Relaxed surfaces of RuOsTe4 (P21/c)

Miller indices refer to the conventional cell with roughly a = 6.4 Å, b = 6.4 Å, c = 6.4 Å, beta = 90.0°. A slab's termination, or an adsorbate's site, needn't be the most stable one. Unless it was free, the lattice is the bulk crystal's, which may come from another functional.

A (010) slab (4 Os, 4 Ru and 16 Te atoms), relaxed in r2SCAN+rVV10:
24
Lattice="6.4184 0 0 0.0111 6.418 0 0 0 25.68" pbc="T T F"
Te 0.892 4.061 7.221
Te 4.108 5.557 7.223
Os 3.179 3.27 8.18
Ru 6.388 6.369 8.161
Te 2.384 0.827 8.788
Te 5.593 2.39 8.786
Te 2.383 4.035 10.446
Te 5.596 5.597 10.424
Ru 0.006 3.208 11.222
Os 3.22 6.414 11.219
Te 0.812 0.81 12.05
Te 4.027 2.389 12.054
Te 0.817 4.019 13.63
Te 4.032 5.598 13.625
Os 3.214 3.205 14.461
Ru 0.012 6.417 14.458
Te 2.378 0.826 15.234
Te 5.59 2.388 15.256
Te 2.389 4.036 16.892
Te 5.599 5.599 16.894
Os 3.174 0.062 17.5
Ru 6.382 3.16 17.519
Te 0.887 0.852 18.459
Te 4.102 2.348 18.457

A (100) slab (4 Os, 4 Ru and 16 Te atoms), relaxed in r2SCAN+rVV10 with the first 12 atoms held:
24
Lattice="6.418 0 0 0 6.418 0 0 0 25.6777" pbc="T T F"
Te 2.392 0.803 10.42
Te 0.817 4.012 10.42
Ru 3.209 3.198 11.235
Ru 0 6.407 11.235
Te 5.601 2.384 12.049
Te 4.025 5.593 12.049
Te 2.395 2.377 13.628
Te 0.814 5.586 13.628
Os 0 3.192 14.444
Os 3.209 6.401 14.444
Te 5.604 0.799 15.259
Te 4.023 4.008 15.259
Te 2.353 2.306 7.198
Te 0.856 5.515 7.198
Os 3.152 0.019 8.154
Os 0.057 3.228 8.154
Te 5.595 0.813 8.775
Te 4.032 4.022 8.775
Te 2.391 0.789 16.885
Te 0.818 3.998 16.885
Ru 6.369 0.002 17.519
Ru 3.258 3.211 17.519
Te 5.564 2.287 18.453
Te 4.063 5.496 18.453

A (001) slab (4 Os, 4 Ru and 16 Te atoms), relaxed in r2SCAN+rVV10:
24
Lattice="6.4184 0 0 0 6.418 0 0 0 25.6812" pbc="T T F"
Te 2.346 0.885 7.215
Te 0.85 4.098 7.229
Os 3.14 3.171 8.176
Ru 0.041 6.378 8.164
Te 5.581 2.379 8.784
Te 4.018 5.592 8.79
Te 2.369 2.379 10.439
Te 0.807 5.584 10.432
Os 3.191 0 11.219
Ru 6.404 3.209 11.221
Te 5.586 0.812 12.048
Te 4.007 4.02 12.058
Te 2.372 0.811 13.623
Te 0.793 4.021 13.633
Ru 6.394 0 14.46
Os 3.189 3.209 14.462
Te 5.573 2.376 15.249
Te 4.01 5.588 15.242
Te 2.362 2.383 16.891
Te 0.799 5.588 16.897
Ru 6.339 3.169 17.517
Os 3.239 6.38 17.505
Te 5.53 0.889 18.452
Te 4.034 4.094 18.466

A (10-1) slab (6 Os, 6 Ru and 24 Te atoms), relaxed in r2SCAN+rVV10:
36
Lattice="6.418 0 0 0 9.0688 0 0 0 28.0144" pbc="T T F"
Te 3.567 4.491 7.265
Te 0.756 5.656 8.272
Te 5.522 7.994 8.301
Ru 3.287 2.322 8.526
Os 3.274 6.716 8.494
Te 5.731 2.303 9.328
Te 2.358 9.053 9.417
Ru 6.41 0.003 10.575
Os 0.061 4.534 10.585
Te 4.089 5.681 10.643
Te 2.449 3.374 10.653
Te 4.04 0.018 11.745
Te 0.849 6.804 11.7
Te 0.834 1.107 12.853
Os 3.233 2.262 12.89
Te 5.637 3.412 12.856
Ru 3.24 6.814 12.871
Te 2.425 4.537 14.007
Te 5.634 6.799 14.007
Os 0.024 0.005 15.124
Ru 0.031 4.522 15.143
Te 4.043 1.16 15.161
Te 2.428 7.925 15.158
Te 0.831 2.249 16.269
Te 4.058 4.532 16.315
Ru 3.201 2.264 17.439
Te 0.88 5.655 17.371
Os 3.27 6.802 17.429
Te 5.658 7.962 17.362
Te 5.567 2.283 18.598
Te 2.522 9.034 18.686
Os 0.065 4.621 19.521
Ru 0.078 9.015 19.488
Te 2.313 3.343 19.714
Te 3.965 5.681 19.743
Te 0.358 6.845 20.75
